Relaxed surfaces of FeCuS2 (Pna21)

Miller indices refer to the conventional cell with roughly a = 6.4 Å, b = 7.4 Å, c = 6.1 Å. A slab's termination, or an adsorbate's site, needn't be the most stable one. Unless it was free, the lattice is the bulk crystal's, which may come from another functional.

A (100) slab with CO added as an adsorbate (1 C, 8 Cu, 8 Fe, 1 O and 16 S atoms), relaxed in r2SCAN with the first 16 atoms held:
34
Lattice="6.1482 0 0 0 7.3692 0 0 0 24.8216" pbc="T T F"
S 5.443 6.477 5.682
S 5.309 2.775 5.86
Cu 3.408 6.456 6.449
S 2.152 4.654 6.778
Fe 6.027 4.672 6.804
Cu 6.113 0.897 6.868
Fe 3.419 2.831 6.939
S 2.258 0.929 6.976
Cu 3.045 4.595 8.913
S 5.337 4.608 9.007
Fe 3.038 0.873 9.091
S 5.295 0.896 9.067
S 2.266 2.748 10.098
Cu 6.138 2.761 10.098
S 2.224 6.403 10.094
Fe 6.107 6.433 10.096
Fe 3.052 2.75 12.221
S 5.301 2.756 12.228
Cu 3.072 6.44 12.223
S 5.349 6.436 12.22
Fe 6.138 4.585 13.247
Cu 0.015 0.928 13.311
S 2.296 0.925 13.317
S 2.243 4.579 13.267
S 5.342 4.56 15.363
Fe 3.022 0.93 15.485
S 5.292 0.872 15.453
Cu 3.047 4.518 15.453
Cu 0.374 2.708 15.804
Fe 0.054 6.39 16.323
S 2.242 6.422 16.439
S 2.403 2.715 16.627
C 5.58 6.344 18.214
O 5.257 6.349 19.297

A (100) slab (8 Cu, 8 Fe and 16 S atoms), relaxed in r2SCAN with the first 16 atoms held:
32
Lattice="6.1482 0 0 0 7.3692 0 0 0 24.8216" pbc="T T F"
S 5.443 6.477 5.682
S 5.309 2.775 5.86
Cu 3.408 6.456 6.449
S 2.152 4.654 6.778
Fe 6.027 4.672 6.804
Cu 6.113 0.897 6.868
Fe 3.419 2.831 6.939
S 2.258 0.929 6.976
Cu 3.045 4.595 8.913
S 5.337 4.608 9.007
Fe 3.038 0.873 9.091
S 5.295 0.896 9.067
S 2.266 2.748 10.098
Cu 6.138 2.761 10.098
S 2.224 6.403 10.094
Fe 6.107 6.433 10.096
Fe 3.037 2.749 12.224
S 5.302 2.718 12.232
Cu 3.062 6.442 12.224
S 5.339 6.43 12.222
Fe 6.111 4.559 13.237
S 2.27 0.925 13.317
S 2.22 4.578 13.26
Cu 6.124 0.907 13.406
S 5.315 4.616 15.345
Fe 0.336 6.514 15.389
Fe 2.951 0.979 15.526
S 5.224 0.971 15.546
Cu 3.018 4.573 15.463
Cu 0.326 2.783 15.875
S 2.225 6.454 16.47
S 2.359 2.781 16.65

A (100) slab (8 Cu, 8 Fe and 16 S atoms), relaxed in HSE06+D4 with the first 16 atoms held:
32
Lattice="6.1482 0 0 0 7.3692 0 0 0 24.8216" pbc="T T F"
S 5.443 6.477 5.682
S 5.309 2.775 5.86
Cu 3.408 6.456 6.449
S 2.152 4.654 6.778
Fe 6.027 4.672 6.804
Cu 6.113 0.897 6.868
Fe 3.419 2.831 6.939
S 2.258 0.929 6.976
Cu 3.045 4.595 8.913
S 5.337 4.608 9.007
Fe 3.038 0.873 9.091
S 5.295 0.896 9.067
S 2.266 2.748 10.098
Cu 6.138 2.761 10.098
S 2.224 6.403 10.094
Fe 6.107 6.433 10.096
S 5.277 2.712 12.225
Fe 3.013 2.754 12.236
S 5.352 6.44 12.224
Cu 3.072 6.474 12.225
Fe 6.11 4.544 13.203
S 2.219 4.6 13.241
S 2.276 0.939 13.348
Cu 6.123 0.926 13.406
S 5.367 4.64 15.326
Cu 3.054 4.65 15.433
Fe 0.394 6.538 15.436
S 5.292 0.996 15.564
Fe 3.004 1.051 15.551
Cu 0.413 2.809 15.904
S 2.271 6.521 16.525
S 2.463 2.843 16.677

A (100) slab with CO added as an adsorbate (1 C, 8 Cu, 8 Fe, 1 O and 16 S atoms), relaxed in HSE06+D4 with the first 16 atoms held:
34
Lattice="6.1482 0 0 0 7.3692 0 0 0 24.8216" pbc="T T F"
S 5.443 6.477 5.682
S 5.309 2.775 5.86
Cu 3.408 6.456 6.449
S 2.152 4.654 6.778
Fe 6.027 4.672 6.804
Cu 6.113 0.897 6.868
Fe 3.419 2.831 6.939
S 2.258 0.929 6.976
Cu 3.045 4.595 8.913
S 5.337 4.608 9.007
Fe 3.038 0.873 9.091
S 5.295 0.896 9.067
S 2.266 2.748 10.098
Cu 6.138 2.761 10.098
S 2.224 6.403 10.094
Fe 6.107 6.433 10.096
Fe 3.043 2.75 12.226
S 5.294 2.739 12.232
S 5.349 6.432 12.218
Cu 3.068 6.45 12.229
Fe 6.131 4.572 13.218
Cu 0.01 0.917 13.331
S 2.292 0.937 13.334
S 2.234 4.577 13.26
S 5.328 4.525 15.335
Cu 3.01 4.463 15.443
S 5.263 0.891 15.474
Fe 2.969 0.977 15.52
Cu 0.407 2.696 15.863
Fe 0.084 6.384 16.158
S 2.246 6.409 16.462
S 2.417 2.708 16.753
C 5.494 6.339 18.166
O 5.142 6.359 19.226
